Relaxed structures: Im-3m V(100) on Pm-3m LaPd3(100)

2 cells of V(100) on 1 of LaPd3(100), with [011] along [010]; the film is strained by −0.7% and −0.7% in the plane and +0.8% along its normal. The learned potential PET-MAD placed the film on the substrate, for up to three pairs of terminations. DFT then relaxed up to 6 Å on each side of the interface, with the rest of the substrate held and the rest of the film rigid, and the same atoms of each slab alone.

The interface (La3Pd9V16), relaxed in r2SCAN+rVV10:
28
Lattice="4.1837 0 0 0 4.1837 0 0 0 35.84" pbc="T T F"
La 0 0.001 6.631
Pd 2.091 2.087 7.014
Pd 0.001 2.091 8.836
Pd 2.091 4.181 8.835
Pd 2.089 2.091 10.95
La 4.179 4.182 10.966
Pd 2.089 0 13.046
Pd 4.182 2.092 13.046
La 4.183 0.001 15.084
Pd 2.091 2.093 15.157
Pd 2.093 0.003 17.326
Pd 0.001 2.095 17.326
V 0.001 0.003 18.913
V 2.094 2.095 18.896
V 2.096 0.005 20.355
V 0.004 2.097 20.355
V 0.005 0.006 21.829
V 2.097 2.098 21.833
V 2.1 0.007 23.363
V 0.008 2.099 23.363
V 0.01 0.009 24.819
V 2.102 2.101 24.819
V 2.101 0.007 26.354
V 0.009 2.099 26.354
V 0.008 0.004 27.859
V 2.1 2.096 27.859
V 2.097 0.001 29.213
V 0.005 2.093 29.213

The strained slab of Im-3m V(100) alone (V16), relaxed in r2SCAN+rVV10:
16
Lattice="4.1837 0 0 0 4.1837 0 0 0 24" pbc="T T F"
V 0.014 0.007 6.943
V 2.106 2.099 6.943
V 2.11 0.012 8.251
V 0.018 2.103 8.251
V 0.02 0.014 9.751
V 2.112 2.106 9.751
V 2.114 0.016 11.285
V 0.022 2.108 11.285
V 0.023 0.017 12.727
V 2.115 2.109 12.727
V 2.114 0.016 14.262
V 0.022 2.108 14.262
V 0.021 0.012 15.767
V 2.112 2.104 15.767
V 2.109 0.009 17.12
V 0.017 2.101 17.12
